Relaxed structures from a DFT study of NCCN adsorbed on Rh(211)

They can include metastable forms and reference structures, such as a clean host or a free molecule. Learned potentials proposed many of the starting structures, and made any amorphous part.

A slab (C2N2Rh72), relaxed in rev-vdW-DF2 with the first 36 atoms held:
76
Lattice="10.4379 0 0 -2.0876 10.227 0 0 0 25" pbc="T T F"
Rh 9.394 0.852 6
Rh 7.307 2.557 6
Rh 5.219 4.261 6
Rh 3.131 5.966 6
Rh 1.044 7.67 6
Rh -1.044 9.375 6
Rh 3.479 0 6.778
Rh 1.392 1.704 6.778
Rh -0.696 3.409 6.778
Rh 7.654 5.114 6.778
Rh 5.567 6.818 6.778
Rh 3.479 8.523 6.778
Rh 5.915 0.852 7.556
Rh 3.827 2.557 7.556
Rh 1.74 4.261 7.556
Rh -0.348 5.966 7.556
Rh 8.002 7.67 7.556
Rh 5.915 9.375 7.556
Rh 0 0 8.334
Rh 8.35 1.704 8.334
Rh 6.263 3.409 8.334
Rh 4.175 5.114 8.334
Rh 2.088 6.818 8.334
Rh 0 8.523 8.334
Rh 2.436 0.852 9.112
Rh 0.348 2.557 9.112
Rh 8.698 4.261 9.112
Rh 6.611 5.966 9.112
Rh 4.523 7.67 9.112
Rh 2.436 9.375 9.112
Rh 6.959 0 9.89
Rh 4.871 1.704 9.89
Rh 2.783 3.409 9.89
Rh 0.696 5.114 9.89
Rh -1.392 6.818 9.89
Rh 6.959 8.523 9.89
Rh 1.042 7.669 10.637
Rh -1.055 9.367 10.648
Rh 9.38 0.833 10.658
Rh 7.291 2.546 10.658
Rh 5.208 4.238 10.666
Rh 3.123 5.952 10.654
Rh 1.356 1.687 11.417
Rh 9.731 3.391 11.391
Rh 7.638 5.083 11.411
Rh 5.538 6.789 11.393
Rh 3.455 8.5 11.394
Rh 1.367 10.211 11.398
Rh 5.893 0.837 12.176
Rh 3.833 2.541 12.191
Rh 1.727 4.245 12.182
Rh -0.327 5.985 12.153
Rh 7.998 7.671 12.167
Rh 5.89 9.372 12.184
Rh 4.177 5.087 13.032
Rh 2.088 6.809 13.043
Rh 0.002 8.529 13.029
Rh 8.327 10.212 13.008
Rh 8.346 1.693 13.051
Rh 6.274 3.408 13.211
Rh 2.399 0.827 13.691
Rh 8.702 4.389 13.714
Rh 6.583 5.995 13.7
Rh 4.492 7.637 13.688
Rh 2.38 9.325 13.681
Rh 0.382 2.538 13.825
Rh 2.793 3.378 14.426
Rh 0.736 5.136 14.424
Rh 9.023 6.861 14.409
Rh 6.913 8.479 14.411
Rh 4.749 1.678 14.507
Rh 4.847 10.09 14.486
C 7.243 2.413 14.785
C 8.599 2.81 14.979
N 6.473 1.541 15.452
N 9.75 2.786 15.531

A slab (C2N2Rh72), relaxed in rev-vdW-DF2 with the first 36 atoms held:
76
Lattice="10.4379 0 0 -2.0876 10.227 0 0 0 25" pbc="T T F"
Rh 9.394 0.852 6
Rh 7.307 2.557 6
Rh 5.219 4.261 6
Rh 3.131 5.966 6
Rh 1.044 7.67 6
Rh -1.044 9.375 6
Rh 3.479 0 6.778
Rh 1.392 1.704 6.778
Rh -0.696 3.409 6.778
Rh 7.654 5.114 6.778
Rh 5.567 6.818 6.778
Rh 3.479 8.523 6.778
Rh 5.915 0.852 7.556
Rh 3.827 2.557 7.556
Rh 1.74 4.261 7.556
Rh -0.348 5.966 7.556
Rh 8.002 7.67 7.556
Rh 5.915 9.375 7.556
Rh 0 0 8.334
Rh 8.35 1.704 8.334
Rh 6.263 3.409 8.334
Rh 4.175 5.114 8.334
Rh 2.088 6.818 8.334
Rh 0 8.523 8.334
Rh 2.436 0.852 9.112
Rh 0.348 2.557 9.112
Rh 8.698 4.261 9.112
Rh 6.611 5.966 9.112
Rh 4.523 7.67 9.112
Rh 2.436 9.375 9.112
Rh 6.959 0 9.89
Rh 4.871 1.704 9.89
Rh 2.783 3.409 9.89
Rh 0.696 5.114 9.89
Rh -1.392 6.818 9.89
Rh 6.959 8.523 9.89
Rh 9.379 0.838 10.65
Rh 5.214 4.255 10.646
Rh 1.033 7.653 10.649
Rh -1.052 9.364 10.634
Rh 7.29 2.545 10.652
Rh 3.123 5.947 10.652
Rh 1.373 1.684 11.398
Rh 9.718 3.386 11.395
Rh 7.634 5.09 11.4
Rh 5.548 6.794 11.4
Rh 3.462 8.494 11.395
Rh 1.376 10.205 11.398
Rh 5.914 0.851 12.179
Rh 3.804 2.528 12.194
Rh 1.739 4.26 12.179
Rh -0.352 5.965 12.179
Rh 7.991 7.656 12.168
Rh 5.915 9.37 12.179
Rh 10.406 0.026 13.045
Rh 8.347 1.695 13.022
Rh 6.259 3.408 13.036
Rh 4.175 5.109 13.036
Rh 2.079 6.812 13.022
Rh 0.033 8.496 13.044
Rh 0.324 2.604 13.706
Rh 8.682 4.238 13.692
Rh 6.594 5.944 13.697
Rh 4.504 7.649 13.693
Rh 2.487 9.36 13.707
Rh 2.443 0.862 13.825
Rh 4.858 1.665 14.416
Rh 2.747 3.388 14.416
Rh 0.65 5.093 14.42
Rh 4.86 10.178 14.42
Rh 9.019 6.8 14.475
Rh 6.948 8.492 14.476
N -0.869 9.588 14.466
C -1.578 8.717 15.283
C -1.482 8.825 16.696
N -1.438 8.867 17.863

A slab (C2N2Rh72), relaxed in rev-vdW-DF2 with the first 36 atoms held:
76
Lattice="10.4379 0 0 -2.0876 10.227 0 0 0 25" pbc="T T F"
Rh 9.394 0.852 6
Rh 7.307 2.557 6
Rh 5.219 4.261 6
Rh 3.131 5.966 6
Rh 1.044 7.67 6
Rh -1.044 9.375 6
Rh 3.479 0 6.778
Rh 1.392 1.704 6.778
Rh -0.696 3.409 6.778
Rh 7.654 5.114 6.778
Rh 5.567 6.818 6.778
Rh 3.479 8.523 6.778
Rh 5.915 0.852 7.556
Rh 3.827 2.557 7.556
Rh 1.74 4.261 7.556
Rh -0.348 5.966 7.556
Rh 8.002 7.67 7.556
Rh 5.915 9.375 7.556
Rh 0 0 8.334
Rh 8.35 1.704 8.334
Rh 6.263 3.409 8.334
Rh 4.175 5.114 8.334
Rh 2.088 6.818 8.334
Rh 0 8.523 8.334
Rh 2.436 0.852 9.112
Rh 0.348 2.557 9.112
Rh 8.698 4.261 9.112
Rh 6.611 5.966 9.112
Rh 4.523 7.67 9.112
Rh 2.436 9.375 9.112
Rh 6.959 0 9.89
Rh 4.871 1.704 9.89
Rh 2.783 3.409 9.89
Rh 0.696 5.114 9.89
Rh -1.392 6.818 9.89
Rh 6.959 8.523 9.89
Rh 7.298 2.541 10.648
Rh 5.215 4.257 10.636
Rh 3.117 5.954 10.648
Rh 9.383 0.83 10.665
Rh 1.025 7.655 10.665
Rh -1.056 9.361 10.67
Rh 1.379 1.673 11.411
Rh 9.722 3.38 11.387
Rh 7.635 5.089 11.396
Rh 5.547 6.794 11.396
Rh 3.455 8.497 11.387
Rh 1.363 10.209 11.411
Rh 5.911 0.854 12.167
Rh 3.841 2.574 12.162
Rh 1.742 4.258 12.167
Rh -0.368 5.969 12.187
Rh 7.989 7.653 12.178
Rh 5.922 9.356 12.187
Rh 8.359 1.676 13.025
Rh 6.269 3.405 13.028
Rh 4.17 5.119 13.028
Rh 2.058 6.821 13.025
Rh -0.004 8.535 13.154
Rh -2.074 10.225 13.154
Rh 0.326 2.585 13.684
Rh 8.673 4.221 13.682
Rh 6.563 5.907 13.678
Rh 4.488 7.638 13.682
Rh 2.467 9.359 13.684
Rh 2.502 0.934 13.76
Rh 4.914 1.699 14.412
Rh 2.77 3.45 14.412
Rh 0.661 5.064 14.408
Rh 4.83 10.183 14.408
Rh 9.056 6.668 14.488
Rh 6.81 8.502 14.488
C -1.143 9.255 14.79
N 8.522 8.306 15.398
C -0.374 10.197 15.527
N 2.37 0.775 16.125

A slab (C2N2Rh72), relaxed in rev-vdW-DF2 with the first 36 atoms held:
76
Lattice="10.4379 0 0 -2.0876 10.227 0 0 0 25" pbc="T T F"
Rh 9.394 0.852 6
Rh 7.307 2.557 6
Rh 5.219 4.261 6
Rh 3.131 5.966 6
Rh 1.044 7.67 6
Rh -1.044 9.375 6
Rh 3.479 0 6.778
Rh 1.392 1.704 6.778
Rh -0.696 3.409 6.778
Rh 7.654 5.114 6.778
Rh 5.567 6.818 6.778
Rh 3.479 8.523 6.778
Rh 5.915 0.852 7.556
Rh 3.827 2.557 7.556
Rh 1.74 4.261 7.556
Rh -0.348 5.966 7.556
Rh 8.002 7.67 7.556
Rh 5.915 9.375 7.556
Rh 0 0 8.334
Rh 8.35 1.704 8.334
Rh 6.263 3.409 8.334
Rh 4.175 5.114 8.334
Rh 2.088 6.818 8.334
Rh 0 8.523 8.334
Rh 2.436 0.852 9.112
Rh 0.348 2.557 9.112
Rh 8.698 4.261 9.112
Rh 6.611 5.966 9.112
Rh 4.523 7.67 9.112
Rh 2.436 9.375 9.112
Rh 6.959 0 9.89
Rh 4.871 1.704 9.89
Rh 2.783 3.409 9.89
Rh 0.696 5.114 9.89
Rh -1.392 6.818 9.89
Rh 6.959 8.523 9.89
Rh 7.291 2.546 10.642
Rh 1.035 7.657 10.645
Rh 9.383 0.838 10.655
Rh 5.205 4.254 10.66
Rh 3.128 5.953 10.659
Rh -1.054 9.361 10.659
Rh 1.374 1.681 11.406
Rh 9.721 3.376 11.389
Rh 7.637 5.091 11.398
Rh 5.559 6.805 11.393
Rh 3.467 8.498 11.391
Rh 1.364 10.205 11.421
Rh 5.907 0.853 12.173
Rh 3.824 2.571 12.182
Rh 1.751 4.256 12.182
Rh -0.35 5.961 12.169
Rh 7.999 7.67 12.194
Rh 5.918 9.37 12.189
Rh 8.323 1.716 13.001
Rh 6.258 3.409 13.03
Rh 2.092 6.811 13.033
Rh 0.019 8.503 13.014
Rh 4.171 5.103 13.056
Rh 8.334 10.221 13.1
Rh 0.297 2.606 13.744
Rh 8.679 4.257 13.695
Rh 6.603 5.946 13.704
Rh 4.513 7.652 13.699
Rh 2.456 9.336 13.689
Rh 2.51 0.808 13.751
Rh 4.923 1.654 14.419
Rh 0.656 5.122 14.414
Rh 9.037 6.771 14.412
Rh 4.84 10.202 14.413
Rh 2.714 3.367 14.492
Rh 6.92 8.475 14.485
C 0.115 0.24 15.21
C 0.98 1.379 15.199
N 2.143 1.773 15.666
N 7.755 9.663 15.843

A slab (C2N2Rh72), relaxed in rev-vdW-DF2 with the first 36 atoms held:
76
Lattice="10.4379 0 0 -2.0876 10.227 0 0 0 25" pbc="T T F"
Rh 9.394 0.852 6
Rh 7.307 2.557 6
Rh 5.219 4.261 6
Rh 3.131 5.966 6
Rh 1.044 7.67 6
Rh -1.044 9.375 6
Rh 3.479 0 6.778
Rh 1.392 1.704 6.778
Rh -0.696 3.409 6.778
Rh 7.654 5.114 6.778
Rh 5.567 6.818 6.778
Rh 3.479 8.523 6.778
Rh 5.915 0.852 7.556
Rh 3.827 2.557 7.556
Rh 1.74 4.261 7.556
Rh -0.348 5.966 7.556
Rh 8.002 7.67 7.556
Rh 5.915 9.375 7.556
Rh 0 0 8.334
Rh 8.35 1.704 8.334
Rh 6.263 3.409 8.334
Rh 4.175 5.114 8.334
Rh 2.088 6.818 8.334
Rh 0 8.523 8.334
Rh 2.436 0.852 9.112
Rh 0.348 2.557 9.112
Rh 8.698 4.261 9.112
Rh 6.611 5.966 9.112
Rh 4.523 7.67 9.112
Rh 2.436 9.375 9.112
Rh 6.959 0 9.89
Rh 4.871 1.704 9.89
Rh 2.783 3.409 9.89
Rh 0.696 5.114 9.89
Rh -1.392 6.818 9.89
Rh 6.959 8.523 9.89
Rh 9.386 0.838 10.646
Rh 7.293 2.543 10.648
Rh 5.213 4.253 10.645
Rh 3.114 5.956 10.665
Rh 1.033 7.648 10.655
Rh -1.047 9.357 10.654
Rh 1.383 1.672 11.424
Rh 9.726 3.381 11.4
Rh 7.639 5.089 11.401
Rh 5.548 6.79 11.398
Rh 3.45 8.494 11.406
Rh 1.367 10.2 11.404
Rh 5.917 0.863 12.165
Rh 3.814 2.543 12.178
Rh 1.735 4.247 12.174
Rh -0.352 5.956 12.167
Rh 7.99 7.661 12.179
Rh 5.913 9.374 12.172
Rh 8.353 1.708 13.021
Rh 6.256 3.42 13.029
Rh 4.159 5.108 13.013
Rh 8.33 10.21 12.991
Rh 0.003 8.545 13.083
Rh 2.126 6.842 13.169
Rh 0.324 2.534 13.696
Rh 8.679 4.225 13.703
Rh 6.58 5.941 13.696
Rh 4.558 7.671 13.706
Rh 2.505 9.426 13.703
Rh 2.418 0.885 13.805
Rh 4.879 1.722 14.413
Rh 2.756 3.399 14.419
Rh 0.648 5.054 14.448
Rh 8.983 6.757 14.443
Rh 6.925 8.478 14.419
Rh 4.882 10.212 14.412
N 1.32 6.812 15.06
C 0.265 7.652 15.056
C 0.296 9.036 15.302
N 0.215 10.193 15.678
